Relaxed surfaces of CaPbAl4O8 (Imm2)

Miller indices refer to the conventional cell with roughly a = 8.1 Å, b = 9.0 Å, c = 5.1 Å. A slab's termination, or an adsorbate's site, needn't be the most stable one. Unless it was free, the lattice is the bulk crystal's, which may come from another functional.

A (100) slab (12 Al, 3 Ca, 24 O and 3 Pb atoms), relaxed in r2SCAN+rVV10 with the first 14 atoms held:
42
Lattice="4.9887 0 0 0 8.939 0 0 0 25.3978" pbc="T T F"
O 0.7 4.469 11.494
O 0.852 1.535 11.572
Al 2.609 1.494 11.58
O 0.852 7.404 11.572
Al 2.609 7.444 11.58
Al 0.115 2.975 12.244
Al 0.115 5.964 12.244
O 3.195 0 12.329
O 3.346 2.934 12.251
O 3.346 6.005 12.251
Pb 0.061 0 13.904
O 0.643 2.987 13.904
Ca 2.495 4.469 13.904
O 0.643 5.952 13.904
O 3.346 2.919 7.551
O 3.346 6.02 7.551
O 3.277 0 7.727
Al 4.971 2.956 7.955
Al 4.971 5.983 7.955
Al 2.632 1.488 8.247
Al 2.632 7.451 8.247
O 0.898 1.598 8.313
O 0.898 7.341 8.313
O 0.659 4.469 8.398
Ca 4.931 0 9.797
O 3.18 1.61 9.935
O 3.18 7.329 9.935
Pb 2.592 4.469 10.006
O 3.265 0 15.623
Al 0.137 2.955 15.57
O 3.347 2.99 15.552
O 3.347 5.949 15.552
Al 0.137 5.984 15.57
O 0.886 1.526 16.226
O 0.886 7.413 16.226
Al 2.642 1.525 16.346
O 0.684 4.469 16.349
Al 2.642 7.414 16.346
Pb 2.891 4.469 17.553
Ca 4.745 0 17.788
O 3.286 1.716 17.924
O 3.286 7.223 17.924

A (110) slab (16 Al, 4 Ca, 32 O and 4 Pb atoms), relaxed in r2SCAN+rVV10:
56
Lattice="4.9887 0 0 0 11.975 0 0 0 26.9163" pbc="T T F"
Pb 2.737 8.419 7.957
O 3.284 6.257 8.247
O 0.857 11.545 8.179
Al 4.937 6.086 8.537
Al 2.448 11.896 8.462
O 0.645 7.688 8.691
O 3.257 1.371 8.823
O 0.715 4.851 9.361
O 3.205 10.685 9.46
Ca 4.946 0.085 10.24
Al 2.641 2.197 10.209
O 3.307 8.225 10.288
Al 0.101 8.275 10.319
O 0.912 2.209 10.352
Al 0.152 3.725 10.603
O 3.388 3.743 10.612
Ca 2.465 5.869 10.591
O 0.851 9.741 10.813
Al 2.593 9.773 10.816
O 0.596 7.01 11.366
O 3.15 1.186 11.571
O 0.75 4.418 12.141
O 3.181 10.371 12.348
O 0.838 0.025 12.714
Al 2.596 0.02 12.746
Al 0.123 5.977 12.691
O 3.362 6.042 12.779
Pb 2.597 3.142 13.318
Pb 0.103 9.518 13.598
O 0.868 6.619 14.138
Al 0.102 0.665 14.17
O 3.333 0.66 14.202
Al 2.617 6.683 14.225
O 0.687 2.289 14.568
O 3.244 8.242 14.775
O 0.656 11.474 15.345
O 3.09 5.65 15.55
Al 0.099 2.887 16.101
O 3.345 2.919 16.104
Ca 4.96 6.791 16.325
O 0.894 8.917 16.304
Al 2.646 8.935 16.313
O 0.812 4.435 16.628
Al 2.595 4.385 16.597
O 3.407 10.451 16.565
Ca 2.452 0.6 16.676
Al 0.147 10.463 16.707
O 0.71 1.975 17.457
O 3.209 7.809 17.555
O 0.763 11.29 18.093
O 3.139 4.972 18.225
Al 2.443 6.574 18.38
Al 4.943 0.764 18.454
O 3.351 1.115 18.737
O 0.79 6.403 18.669
Pb 0.243 4.241 18.96

A (010) slab (12 Al, 3 Ca, 24 O and 3 Pb atoms), relaxed in r2SCAN+rVV10 with the first 14 atoms held:
42
Lattice="4.9887 0 0 0 7.9684 0 0 0 26.9458" pbc="T T F"
Al 0.115 2.324 11.991
O 3.346 2.332 12.032
O 0.643 3.984 11.979
Al 0.115 5.644 11.991
O 3.346 5.637 12.032
O 0.852 1.653 13.431
O 0.852 6.316 13.431
O 3.137 0 13.484
Al 2.609 1.66 13.472
Al 2.609 6.308 13.472
Ca 0.001 0 14.966
O 3.195 2.409 14.966
Pb 0.061 3.984 14.966
O 3.195 5.559 14.966
O 3.154 0 6.969
O 0.884 1.752 7.546
O 0.884 6.217 7.546
Al 2.525 1.44 7.574
Al 2.525 6.528 7.574
O 3.348 2.212 8.873
O 3.348 5.757 8.873
Al 0.118 2.334 8.967
Al 0.118 5.634 8.967
O 0.511 3.984 9.27
O 0.68 1.551 10.499
Ca 2.503 3.984 10.46
O 0.68 6.417 10.499
Pb 2.477 0 10.642
O 3.16 0 16.472
O 0.859 1.642 16.486
Al 2.616 1.649 16.46
O 0.859 6.326 16.486
Al 2.616 6.319 16.46
O 3.369 2.353 17.886
O 0.592 3.984 17.863
O 3.369 5.616 17.886
Al 0.133 2.288 17.952
Al 0.133 5.681 17.952
Ca 2.364 3.984 19.109
O 0.922 1.725 19.403
O 0.922 6.243 19.403
Pb 2.253 0 19.542

A (100) slab (20 Al, 5 Ca, 40 O and 5 Pb atoms), relaxed in r2SCAN+rVV10 with the first 28 atoms held:
70
Lattice="4.9887 0 0 0 8.939 0 0 0 33.3662" pbc="T T F"
Pb 0.061 0 13.904
O 0.643 2.987 13.904
Ca 2.495 4.469 13.904
O 0.643 5.952 13.904
O 3.195 0 15.478
O 3.346 2.934 15.556
Al 0.115 2.975 15.564
Al 0.115 5.964 15.564
O 3.346 6.005 15.556
O 0.852 1.535 16.235
Al 2.609 1.494 16.228
O 0.852 7.404 16.235
Al 2.609 7.444 16.228
O 0.7 4.469 16.313
Ca 0.001 0 17.888
O 3.137 1.483 17.888
Pb 2.555 4.469 17.888
O 3.137 7.456 17.888
O 0.852 1.535 19.54
Al 2.609 1.494 19.548
O 0.7 4.469 19.463
O 0.852 7.404 19.54
Al 2.609 7.444 19.548
O 3.346 2.934 20.219
Al 0.115 2.975 20.212
Al 0.115 5.964 20.212
O 3.346 6.005 20.219
O 3.195 0 20.297
O 3.334 2.908 7.501
O 3.334 6.031 7.501
O 3.269 0 7.779
Al 4.948 2.955 7.953
Al 4.948 5.984 7.953
Al 2.616 1.504 8.238
Al 2.616 7.435 8.238
O 0.885 1.601 8.315
O 0.885 7.338 8.315
O 0.627 4.469 8.403
Ca 4.902 0 9.788
O 3.188 1.686 9.92
O 3.188 7.253 9.92
Pb 2.563 4.469 10.004
O 0.672 4.469 11.484
O 0.853 1.542 11.551
Al 2.609 1.518 11.559
O 0.853 7.396 11.551
Al 2.609 7.421 11.559
O 3.207 0 12.249
Al 0.108 2.964 12.248
Al 0.108 5.975 12.248
O 3.337 2.941 12.292
O 3.337 5.998 12.292
Ca 2.486 4.469 21.794
O 0.627 3.009 21.878
O 0.627 5.93 21.878
Pb 0.069 0 21.959
Al 0.104 2.967 23.534
O 3.312 2.991 23.51
O 3.312 5.948 23.51
Al 0.104 5.972 23.534
O 3.23 0 23.587
O 0.846 1.519 24.174
O 0.846 7.42 24.174
Al 2.607 1.53 24.303
O 0.626 4.469 24.35
Al 2.607 7.409 24.303
Pb 2.869 4.469 25.504
Ca 4.698 0 25.763
O 3.244 1.711 25.885
O 3.244 7.228 25.885
